Relaxed structures: CaBi2S4

One point defect at a time was put into a sheet of CaBi2S4: S vacancy (6-fold site); Bi vacancy. The perfect cell has 28 atoms. Its lattice was held, and the atoms relaxed.

A sheet of CaBi2S4, relaxed in HSE06 (our DFT code):
28
Lattice="8.0585 0 0 -4.0292 6.9789 0 0 0 22.977" pbc="T T F"
S 0 0 6.567
S 4.029 0 6.567
S -2.015 3.489 6.567
S 2.015 3.489 6.567
Bi 2.015 1.163 7.966
Bi 6.044 1.163 7.966
Bi 0 4.653 7.966
Bi 4.029 4.653 7.966
S 0 2.326 9.864
S 4.029 2.326 9.864
S -2.015 5.816 9.864
S 2.015 5.816 9.864
Ca 0 0 11.489
Ca 4.029 0 11.489
Ca -2.015 3.489 11.489
Ca 2.015 3.489 11.489
S 2.015 1.163 13.113
S 6.044 1.163 13.113
S 0 4.653 13.113
S 4.029 4.653 13.113
Bi 0 2.326 15.011
Bi 4.029 2.326 15.011
Bi -2.015 5.816 15.011
Bi 2.015 5.816 15.011
S 0 0 16.41
S 4.029 0 16.41
S -2.015 3.489 16.41
S 2.015 3.489 16.41

A sheet of CaBi2S4, relaxed in PBEsol (our DFT code):
28
Lattice="7.9881 0 0 -3.994 6.9179 0 0 0 22.977" pbc="T T F"
S 0 0 6.568
S 3.994 0 6.568
S -1.997 3.459 6.568
S 1.997 3.459 6.568
Bi 1.997 1.153 7.996
Bi 5.991 1.153 7.996
Bi 0 4.612 7.996
Bi 3.994 4.612 7.996
S 0 2.306 9.888
S 3.994 2.306 9.888
S -1.997 5.765 9.888
S 1.997 5.765 9.888
Ca 0 0 11.489
Ca 3.994 0 11.489
Ca -1.997 3.459 11.489
Ca 1.997 3.459 11.489
S 1.997 1.153 13.089
S 5.991 1.153 13.089
S 0 4.612 13.089
S 3.994 4.612 13.089
Bi 0 2.306 14.981
Bi 3.994 2.306 14.981
Bi -1.997 5.765 14.981
Bi 1.997 5.765 14.981
S 0 0 16.409
S 3.994 0 16.409
S -1.997 3.459 16.409
S 1.997 3.459 16.409

A sheet of CaBi2S4, relaxed in r2SCAN (our DFT code):
28
Lattice="8.0702 0 0 -4.0351 6.989 0 0 0 22.977" pbc="T T F"
S 0 0 6.543
S 4.035 0 6.543
S -2.018 3.495 6.543
S 2.018 3.495 6.543
Bi 2.018 1.165 7.956
Bi 6.053 1.165 7.956
Bi 0 4.659 7.956
Bi 4.035 4.659 7.956
S 0 2.33 9.871
S 4.035 2.33 9.871
S -2.018 5.824 9.871
S 2.018 5.824 9.871
Ca 0 0 11.489
Ca 4.035 0 11.489
Ca -2.018 3.495 11.489
Ca 2.018 3.495 11.489
S 2.018 1.165 13.106
S 6.053 1.165 13.106
S 0 4.659 13.106
S 4.035 4.659 13.106
Bi 0 2.33 15.021
Bi 4.035 2.33 15.021
Bi -2.018 5.824 15.021
Bi 2.018 5.824 15.021
S 0 0 16.434
S 4.035 0 16.434
S -2.018 3.495 16.434
S 2.018 3.495 16.434

A sheet of CaBi2S4, relaxed in SG4 (VASP):
28
Lattice="7.9681 0 0 -3.9841 6.9006 0 0 0 22.977" pbc="T T F"
S 0 0 6.563
S 3.984 0 6.563
S -1.992 3.45 6.563
S 1.992 3.45 6.563
Bi 1.992 1.15 7.995
Bi 5.976 1.15 7.995
Bi 0 4.6 7.995
Bi 3.984 4.6 7.995
S 0 2.3 9.88
S 3.984 2.3 9.88
S -1.992 5.75 9.88
S 1.992 5.75 9.88
Ca 0 0 11.489
Ca 3.984 0 11.489
Ca -1.992 3.45 11.489
Ca 1.992 3.45 11.489
S 1.992 1.15 13.097
S 5.976 1.15 13.097
S 0 4.6 13.097
S 3.984 4.6 13.097
Bi 0 2.3 14.982
Bi 3.984 2.3 14.982
Bi -1.992 5.75 14.982
Bi 1.992 5.75 14.982
S 0 0 16.414
S 3.984 0 16.414
S -1.992 3.45 16.414
S 1.992 3.45 16.414

A sheet of CaBi2S4, relaxed in r2SCAN+D3(BJ)-ATM (our DFT code):
28
Lattice="8.0309 0 0 -4.0155 6.955 0 0 0 22.977" pbc="T T F"
S 0 0 6.547
S 4.015 0 6.547
S -2.008 3.478 6.547
S 2.008 3.478 6.547
Bi 2.008 1.159 7.968
Bi 6.023 1.159 7.968
Bi 0 4.637 7.968
Bi 4.015 4.637 7.968
S 0 2.318 9.877
S 4.015 2.318 9.877
S -2.008 5.796 9.877
S 2.008 5.796 9.877
Ca 0 0 11.489
Ca 4.015 0 11.489
Ca -2.008 3.478 11.489
Ca 2.008 3.478 11.489
S 2.008 1.159 13.1
S 6.023 1.159 13.1
S 0 4.637 13.1
S 4.015 4.637 13.1
Bi 0 2.318 15.01
Bi 4.015 2.318 15.01
Bi -2.008 5.796 15.01
Bi 2.008 5.796 15.01
S 0 0 16.43
S 4.015 0 16.43
S -2.008 3.478 16.43
S 2.008 3.478 16.43

A neutral S vacancy (6-fold site) in a sheet of CaBi2S4, 28-atom cell, relaxed in HSE06 (our DFT code):
27
Lattice="8.0585 0 0 -4.0292 6.9789 0 0 0 22.977" pbc="T T F"
S -2.015 3.489 6.577
S 2.015 3.494 6.606
S 0.004 6.976 6.606
S 4.025 6.976 6.606
Bi 2.015 1.163 8.043
Bi 6.044 1.163 7.982
Bi 0 4.653 7.982
Bi 4.029 4.653 7.982
S 2.015 5.816 9.841
S 0.03 2.309 9.921
S 3.999 2.309 9.921
S -2.015 5.85 9.921
Ca 2.015 3.555 11.501
Ca 0.057 6.946 11.501
Ca 3.972 6.946 11.501
Ca -2.015 3.489 11.565
S 6.044 1.117 13.073
S 0.04 4.675 13.073
S 3.99 4.675 13.073
Bi 0.11 2.262 14.964
Bi 3.919 2.262 14.964
Bi 2.015 5.816 15.015
Bi -2.015 5.943 14.964
S -2.015 3.489 16.179
S 0.021 0.012 16.407
S 4.008 0.012 16.407
S 2.015 3.465 16.407

A neutral S vacancy (6-fold site) in a sheet of CaBi2S4, 28-atom cell, relaxed in PBEsol (our DFT code):
27
Lattice="7.9881 0 0 -3.994 6.9179 0 0 0 22.977" pbc="T T F"
S -1.997 3.459 6.587
S 1.997 3.462 6.61
S 0.003 6.916 6.61
S 3.991 6.916 6.61
Bi 5.991 1.156 8.023
Bi -0.003 4.61 8.023
Bi 3.997 4.61 8.023
Bi 1.997 1.153 8.056
S 0.025 2.292 9.945
S 3.969 2.292 9.945
S -1.997 5.794 9.945
S 1.997 5.765 9.884
Ca -1.997 3.459 11.55
Ca 1.997 3.515 11.505
Ca 0.048 6.89 11.505
Ca 3.946 6.89 11.505
S 5.991 1.119 13.059
S 0.029 4.629 13.059
S 3.965 4.629 13.059
Bi 0.104 2.246 14.911
Bi 3.89 2.246 14.911
Bi -1.997 5.885 14.911
Bi 1.997 5.765 14.996
S -1.997 3.459 16.167
S 0.02 0.011 16.395
S 3.974 0.011 16.395
S 1.997 3.436 16.395

A neutral S vacancy (6-fold site) in a sheet of CaBi2S4, 28-atom cell, relaxed in r2SCAN (our DFT code):
27
Lattice="8.0702 0 0 -4.0351 6.989 0 0 0 22.977" pbc="T T F"
S -2.018 3.495 6.554
S 2.018 3.499 6.583
S 0.004 6.987 6.583
S 4.031 6.987 6.583
Bi 2.018 1.165 8.032
Bi 6.053 1.166 7.975
Bi -0.001 4.659 7.975
Bi 4.036 4.659 7.975
S 0.03 2.312 9.927
S 4.005 2.312 9.927
S 2.018 5.824 9.85
S -2.018 5.859 9.927
Ca 2.018 3.56 11.503
Ca 0.057 6.956 11.503
Ca 3.978 6.956 11.503
Ca -2.018 3.495 11.56
S 6.053 1.125 13.067
S 0.035 4.679 13.067
S 4.001 4.679 13.067
Bi 0.11 2.266 14.965
Bi 3.925 2.266 14.965
Bi 2.018 5.824 15.034
Bi -2.018 5.952 14.965
S -2.018 3.495 16.208
S 0.02 0.011 16.428
S 4.016 0.011 16.428
S 2.018 3.472 16.428

A neutral S vacancy (6-fold site) in a sheet of CaBi2S4, 28-atom cell, relaxed in SG4 (VASP):
27
Lattice="7.9681 0 0 -3.9841 6.9006 0 0 0 22.977" pbc="T T F"
S -1.992 3.45 6.588
S 1.992 3.455 6.605
S 0.004 6.898 6.605
S 3.98 6.898 6.605
Bi 1.992 1.15 8.048
Bi 5.976 1.152 8.028
Bi -0.002 4.599 8.028
Bi 3.986 4.599 8.028
S 0.023 2.287 9.932
S 3.961 2.287 9.932
S -1.992 5.777 9.932
S 1.992 5.75 9.885
Ca -1.992 3.45 11.546
Ca 1.992 3.494 11.514
Ca 0.038 6.879 11.514
Ca 3.946 6.879 11.514
S 5.976 1.119 13.067
S 0.027 4.616 13.067
S 3.957 4.616 13.067
Bi 0.102 2.241 14.907
Bi 3.882 2.241 14.907
Bi -1.992 5.869 14.907
Bi 1.992 5.75 14.996
S -1.992 3.45 16.17
S 0.02 0.012 16.396
S 3.964 0.012 16.396
S 1.992 3.427 16.396

A neutral S vacancy (6-fold site) in a sheet of CaBi2S4, 28-atom cell, relaxed in r2SCAN+D3(BJ)-ATM (our DFT code):
27
Lattice="8.0309 0 0 -4.0155 6.955 0 0 0 22.977" pbc="T T F"
S -2.008 3.478 6.562
S 2.008 3.482 6.587
S 0.004 6.953 6.587
S 4.011 6.953 6.587
Bi 2.008 1.159 8.038
Bi 6.023 1.16 7.99
Bi -0.001 4.636 7.99
Bi 4.016 4.636 7.99
S 0.03 2.301 9.934
S 3.986 2.301 9.934
S -2.008 5.83 9.934
S 2.008 5.796 9.865
Ca 2.008 3.535 11.508
Ca 0.05 6.926 11.508
Ca 3.965 6.926 11.508
Ca -2.008 3.478 11.553
S 6.023 1.124 13.063
S 0.031 4.654 13.063
S 3.985 4.654 13.063
Bi 0.109 2.255 14.944
Bi 3.906 2.255 14.944
Bi -2.008 5.922 14.944
Bi 2.008 5.796 15.028
S -2.008 3.478 16.2
S 0.02 0.012 16.42
S 3.995 0.012 16.42
S 2.008 3.454 16.42

A neutral Bi vacancy in a sheet of CaBi2S4, 28-atom cell, spin-polarized, relaxed in HSE06 (our DFT code) (doubtful: a reported test of magnetic order or of stability may not show what is said of it):
27
Lattice="8.0585 0 0 -4.0292 6.9789 0 0 0 22.977" pbc="T T F"
S -0.015 0.102 6.563
S 4.013 0.087 6.571
S -2.018 3.573 6.572
S 1.99 3.576 6.583
Bi 6.034 1.253 7.946
Bi 1.995 1.252 7.965
Bi -0.017 4.739 7.977
Bi 4.015 4.743 7.991
S 4.007 2.45 9.832
S -0.011 2.419 9.89
S -2.049 5.894 9.894
S 2.023 5.881 9.859
Ca -0.049 0.116 11.54
Ca 4.044 0.121 11.452
Ca -2.033 3.537 11.5
Ca 1.996 3.553 11.478
S 2.085 1.233 13.121
S 5.966 1.26 13.063
S 3.99 4.707 13.089
S 0.017 4.851 13.189
Bi 3.921 2.253 14.806
Bi 1.889 5.683 14.893
Bi -1.977 5.842 14.944
S 3.963 0.006 16.337
S 2.008 3.553 16.293
S 5.828 3.768 16.573
S 4.389 5.083 17.13

A neutral Bi vacancy in a sheet of CaBi2S4, 28-atom cell, spin-polarized, relaxed in PBEsol (our DFT code) (doubtful: a reported test of magnetic order or of stability may not show what is said of it):
27
Lattice="7.9881 0 0 -3.994 6.9179 0 0 0 22.977" pbc="T T F"
S -0.005 0.092 6.573
S 3.986 0.079 6.578
S -1.995 3.535 6.577
S 1.982 3.535 6.587
Bi 1.988 1.231 8.006
Bi 5.986 1.234 7.991
Bi -0.009 4.691 8.013
Bi 3.99 4.695 8.018
S -0.004 2.39 9.913
S 3.984 2.42 9.877
S -2.021 5.833 9.917
S 2.009 5.823 9.89
Ca -0.036 0.106 11.529
Ca 4.012 0.109 11.465
Ca -1.996 3.496 11.516
Ca 1.978 3.519 11.491
S 2.042 1.209 13.094
S 5.942 1.223 13.069
S 3.976 4.667 13.073
S 0.009 4.786 13.147
Bi 3.906 2.258 14.823
Bi 1.883 5.668 14.852
Bi -1.987 5.843 14.87
S 3.944 0.01 16.334
S 1.977 3.502 16.275
S 5.706 3.754 16.54
S 4.27 5.118 17.033

A neutral Bi vacancy in a sheet of CaBi2S4, 28-atom cell, spin-polarized, relaxed in r2SCAN (our DFT code) (doubtful: a reported test of magnetic order or of stability may not show what is said of it):
27
Lattice="8.0702 0 0 -4.0351 6.989 0 0 0 22.977" pbc="T T F"
S -0.01 0.104 6.543
S 4.022 0.09 6.55
S -2.018 3.582 6.55
S 1.998 3.584 6.563
Bi 6.046 1.258 7.941
Bi 2.002 1.256 7.962
Bi -0.014 4.749 7.971
Bi 4.026 4.754 7.985
S 4.019 2.456 9.847
S -0.009 2.423 9.899
S -2.048 5.907 9.904
S 2.03 5.893 9.869
Ca -0.047 0.119 11.543
Ca 4.056 0.123 11.453
Ca -2.027 3.544 11.513
Ca 1.997 3.562 11.483
S 2.083 1.23 13.116
S 5.985 1.26 13.072
S 3.999 4.716 13.087
S 0.018 4.855 13.17
Bi 3.92 2.259 14.828
Bi 1.874 5.682 14.901
Bi -2.006 5.869 14.938
S 1.96 3.516 16.278
S 3.96 0.003 16.358
S 5.843 3.762 16.574
S 4.427 5.099 17.152

A neutral Bi vacancy in a sheet of CaBi2S4, 28-atom cell, spin-polarized, relaxed in r2SCAN+D3(BJ)-ATM (our DFT code) (doubtful: a reported test of magnetic order or of stability may not show what is said of it):
27
Lattice="8.0309 0 0 -4.0155 6.955 0 0 0 22.977" pbc="T T F"
S -0.008 0.103 6.549
S 4.004 0.09 6.555
S -2.008 3.566 6.555
S 1.991 3.567 6.568
Bi 1.995 1.249 7.975
Bi 6.017 1.252 7.955
Bi -0.012 4.727 7.983
Bi 4.009 4.731 7.996
S -0.008 2.411 9.904
S 4.002 2.444 9.858
S -2.034 5.879 9.912
S 2.02 5.866 9.877
Ca -0.044 0.119 11.541
Ca 4.038 0.123 11.457
Ca -2.012 3.527 11.516
Ca 1.986 3.546 11.484
S 2.064 1.226 13.11
S 5.965 1.253 13.077
S 3.982 4.693 13.079
S 0.015 4.826 13.163
Bi 3.905 2.252 14.824
Bi 1.868 5.659 14.896
Bi -2.003 5.848 14.917
S 1.93 3.484 16.261
S 3.942 0.005 16.352
S 5.814 3.737 16.555
S 4.397 5.076 17.131
